Relaxed surfaces of CuVO3 (R-3)

Miller indices refer to the conventional cell with roughly a = 5.0 Å, c = 14.2 Å. A slab's termination, or an adsorbate's site, needn't be the most stable one. Unless it was free, the lattice is the bulk crystal's, which may come from another functional.

A (0001) slab with H2O added as an adsorbate (12 Cu, 2 H, 37 O and 12 V atoms), relaxed in r2SCAN with the first 18 atoms held:
63
Lattice="0 8.5368 0 -7.393 4.2684 0 0 0 23.2252" pbc="T T F"
Cu -2.473 4.27 6.536
Cu -4.937 8.538 6.536
Cu -0.009 8.538 6.534
O -0.946 1.575 6.953
O -3.366 2.67 6.954
O -5.57 4.296 6.953
O -0.64 4.296 6.953
O -3.411 5.844 6.953
O -5.83 6.939 6.956
O -0.901 6.939 6.954
O -3.105 8.564 6.955
O -5.874 10.112 6.955
V -0.01 2.847 7.708
V -2.472 7.114 7.709
V -4.936 11.385 7.709
V -4.938 5.693 8.301
V -0.007 5.692 8.301
V -2.473 9.959 8.301
O -1.551 2.727 9.086
O -4.268 4.242 9.091
O -6.527 5.838 9.089
O -1.598 5.841 9.086
O -4.014 6.995 9.088
O -6.737 8.509 9.091
O -1.808 8.509 9.09
O -4.061 10.11 9.092
O -6.477 11.264 9.086
Cu -2.473 4.274 10.024
Cu -4.93 8.537 10.017
Cu -0.006 8.533 10.016
Cu -4.922 2.851 10.708
Cu -0.006 2.85 10.708
Cu -2.477 7.116 10.706
O -0.881 1.278 11.619
O -5.85 4.395 11.629
O -0.939 4.393 11.618
O -0.665 7.143 11.618
O -5.589 7.153 11.629
O -3.382 8.662 11.647
O -5.806 9.813 11.624
O -3.132 2.879 11.666
O -3.352 5.556 11.653
V -2.448 1.415 12.434
V -4.945 5.703 12.431
V -0.017 5.684 12.412
V -7.387 4.271 13.001
V -2.462 4.262 13.024
V -4.969 8.563 13.001
O -6.489 5.557 13.733
O -6.536 8.694 13.734
O -1.777 2.838 13.779
O -4.032 4.46 13.791
O -1.531 5.557 13.753
O -4.355 7.098 13.833
O -1.573 8.728 13.765
O -4.013 9.804 13.783
O -6.767 11.359 13.763
Cu -2.493 7.129 14.135
Cu -4.93 2.859 14.163
Cu -0.07 2.838 14.54
H -5.307 6.898 15.431
O -6.063 7.041 16.043
H -5.922 7.923 16.401

A (0001) slab with NH3 added as an adsorbate (12 Cu, 3 H, 1 N, 36 O and 12 V atoms), relaxed in r2SCAN with the first 18 atoms held:
64
Lattice="0 8.5368 0 -7.393 4.2684 0 0 0 23.2252" pbc="T T F"
Cu -2.473 4.27 6.536
Cu -4.937 8.538 6.536
Cu -0.009 8.538 6.534
O -0.946 1.575 6.953
O -3.366 2.67 6.954
O -5.57 4.296 6.953
O -0.64 4.296 6.953
O -3.411 5.844 6.953
O -5.83 6.939 6.956
O -0.901 6.939 6.954
O -3.105 8.564 6.955
O -5.874 10.112 6.955
V -0.01 2.847 7.708
V -2.472 7.114 7.709
V -4.936 11.385 7.709
V -4.938 5.693 8.301
V -0.007 5.692 8.301
V -2.473 9.959 8.301
O -1.547 2.728 9.081
O -4.271 4.239 9.091
O -6.522 5.834 9.098
O -1.594 5.835 9.094
O -4.01 6.995 9.083
O -6.739 8.507 9.09
O -1.81 8.506 9.088
O -4.057 10.105 9.1
O -6.474 11.265 9.08
Cu -2.473 4.259 10.024
Cu -4.93 8.525 10.015
Cu -0.006 8.518 10.014
Cu -4.895 2.863 10.71
Cu -7.373 7.127 10.707
Cu -2.453 7.123 10.704
O -0.861 1.277 11.615
O -5.824 4.395 11.639
O -0.912 4.39 11.621
O -3.337 5.556 11.645
O -0.642 7.147 11.617
O -5.563 7.164 11.632
O -3.353 8.66 11.643
O -5.788 9.817 11.624
O -3.099 2.887 11.669
V -4.921 5.703 12.436
V -2.429 9.936 12.435
V -7.391 9.95 12.408
V -7.379 4.288 12.999
V -2.461 4.261 13.023
V -4.98 8.559 13.011
O -6.478 5.569 13.724
O -1.513 5.562 13.733
O -1.768 2.855 13.788
O -4.024 4.475 13.809
O -4.336 7.117 13.826
O -6.534 8.691 13.752
O -1.564 8.744 13.783
O -3.997 9.808 13.762
O -6.759 11.38 13.77
Cu -4.918 2.855 14.132
Cu -2.479 7.124 14.108
Cu -0.105 2.837 14.627
H -5.353 6.983 15.645
N -6.241 6.983 16.153
H -6.303 6.111 16.664
H -6.237 7.746 16.817

A (0001) slab with NH3 added as an adsorbate (12 Cu, 3 H, 1 N, 36 O and 12 V atoms), relaxed in r2SCAN with the first 18 atoms held:
64
Lattice="0 8.5368 0 -7.393 4.2684 0 0 0 23.2252" pbc="T T F"
Cu -2.473 4.27 6.536
Cu -4.937 8.538 6.536
Cu -0.009 8.538 6.534
O -0.946 1.575 6.953
O -3.366 2.67 6.954
O -5.57 4.296 6.953
O -0.64 4.296 6.953
O -3.411 5.844 6.953
O -5.83 6.939 6.956
O -0.901 6.939 6.954
O -3.105 8.564 6.955
O -5.874 10.112 6.955
V -0.01 2.847 7.708
V -2.472 7.114 7.709
V -4.936 11.385 7.709
V -4.938 5.693 8.301
V -0.007 5.692 8.301
V -2.473 9.959 8.301
O -1.551 2.727 9.087
O -4.268 4.242 9.091
O -6.526 5.839 9.09
O -1.598 5.841 9.087
O -4.014 6.995 9.088
O -6.737 8.51 9.091
O -1.807 8.509 9.088
O -4.061 10.111 9.093
O -6.477 11.264 9.086
Cu -2.474 4.273 10.024
Cu -4.93 8.539 10.017
Cu -0.005 8.532 10.016
Cu -0.009 2.85 10.708
Cu -4.922 2.85 10.711
Cu -2.475 7.112 10.703
O -0.878 1.273 11.617
O -5.85 4.396 11.632
O -0.94 4.392 11.619
O -3.354 5.554 11.65
O -0.666 7.139 11.618
O -5.592 7.156 11.626
O -3.377 8.662 11.639
O -5.808 9.812 11.628
O -3.13 2.877 11.669
V -4.943 5.71 12.431
V -0.02 5.685 12.413
V -2.448 9.943 12.431
V -7.381 4.281 13.002
V -2.46 4.258 13.024
V -4.979 8.556 13.009
O -6.49 5.561 13.736
O -6.537 8.687 13.742
O -1.768 2.842 13.777
O -4.029 4.461 13.795
O -1.532 5.556 13.756
O -4.347 7.099 13.815
O -1.57 8.738 13.771
O -4.008 9.798 13.78
O -6.771 11.363 13.767
Cu -4.929 2.855 14.134
Cu -2.488 7.133 14.113
Cu -0.109 2.843 14.633
H -5.35 6.942 15.612
N -6.22 7.038 16.142
H -6.156 7.873 16.71
H -6.303 6.237 16.755

A (0001) slab (12 Cu, 36 O and 12 V atoms), relaxed in r2SCAN with the first 18 atoms held:
60
Lattice="0 8.5368 0 -7.393 4.2684 0 0 0 23.2252" pbc="T T F"
Cu -2.473 4.27 6.536
Cu -4.937 8.538 6.536
Cu -0.009 8.538 6.534
O -0.946 1.575 6.953
O -3.366 2.67 6.954
O -5.57 4.296 6.953
O -0.64 4.296 6.953
O -3.411 5.844 6.953
O -5.83 6.939 6.956
O -0.901 6.939 6.954
O -3.105 8.564 6.955
O -5.874 10.112 6.955
V -0.01 2.847 7.708
V -2.472 7.114 7.709
V -4.936 11.385 7.709
V -4.938 5.693 8.301
V -0.007 5.692 8.301
V -2.473 9.959 8.301
O -1.548 2.726 9.088
O -4.271 4.242 9.089
O -6.527 5.84 9.09
O -1.598 5.84 9.088
O -4.013 6.994 9.089
O -6.734 8.511 9.09
O -1.805 8.51 9.09
O -4.061 10.109 9.09
O -6.477 11.263 9.09
Cu -2.473 4.269 10.019
Cu -4.936 8.539 10.02
Cu -0.007 8.536 10.021
Cu -0.009 2.846 10.702
Cu -2.474 7.113 10.705
Cu -4.938 11.382 10.707
O -0.882 1.275 11.634
O -3.139 2.873 11.637
O -5.863 4.389 11.638
O -0.933 4.387 11.634
O -3.35 5.543 11.633
O -5.606 7.142 11.634
O -0.675 7.139 11.633
O -3.396 8.658 11.633
O -5.812 9.809 11.638
V -4.936 5.695 12.424
V -0.014 5.69 12.423
V -2.471 9.955 12.423
V -2.476 4.263 13.015
V -4.943 8.539 13.016
V -0.004 8.537 13.016
O -1.842 2.818 13.773
O -4.044 4.445 13.771
O -6.463 5.54 13.773
O -1.536 5.539 13.767
O -4.306 7.087 13.767
O -6.51 8.712 13.773
O -1.58 8.712 13.766
O -4 9.806 13.771
O -6.771 11.356 13.771
Cu -0.01 2.844 14.191
Cu -2.473 7.113 14.187
Cu -4.937 11.381 14.189
